Relaxed surfaces of AlInO3 (C2/m)

Miller indices refer to the conventional cell with roughly a = 12.8 Å, b = 3.1 Å, c = 5.8 Å, beta = 102.0°. A slab's termination, or an adsorbate's site, needn't be the most stable one. Unless it was free, the lattice is the bulk crystal's, which may come from another functional.

A (100) slab (4 Al, 4 In and 12 O atoms), relaxed in r2SCAN:
20
Lattice="3.1585 0 0 0 5.9093 0 0 0 24.9254" pbc="T T F"
O 0 3.503 7.233
O 0 0.391 7.268
In 1.579 4.897 7.503
Al 0 1.955 8.104
O 1.579 1.977 8.989
O 1.579 4.865 9.648
Al 0 4.932 10.501
In 1.579 1.942 11.185
O 0 0.575 11.291
O 0 3.434 11.461
O 1.579 2.114 13.464
O 1.579 4.974 13.635
In 0 3.607 13.74
Al 1.579 0.616 14.424
O 0 0.684 15.278
O 0 3.571 15.936
Al 1.579 3.594 16.822
In 0 0.652 17.423
O 1.579 2.046 17.692
O 1.579 5.158 17.658

A (100) slab (6 Al, 6 In and 18 O atoms), relaxed in r2SCAN with the first 10 atoms held:
30
Lattice="3.1585 0 0 0 5.9093 0 0 0 31.2264" pbc="T T F"
O 1.579 2.125 13.471
In 0 3.644 13.7
O 1.579 5.01 13.689
Al 1.579 0.653 14.492
O 0 0.738 15.348
O 0 3.557 15.878
Al 1.579 3.642 16.734
In 0 0.651 17.527
O 1.579 5.194 17.538
O 1.579 2.17 17.755
O 0 3.49 7.234
O 0 0.382 7.27
In 1.579 4.886 7.492
Al 0 1.945 8.113
O 1.579 1.966 9
O 1.579 4.856 9.634
Al 0 4.922 10.482
In 1.579 1.921 11.207
O 0 0.557 11.287
O 0 3.431 11.455
O 0 0.863 19.771
O 0 3.738 19.94
In 1.579 2.374 20.02
Al 0 5.282 20.744
O 1.579 5.348 21.592
O 1.579 2.329 22.226
Al 0 2.35 23.113
In 1.579 5.319 23.734
O 0 0.805 23.993
O 0 3.913 23.956
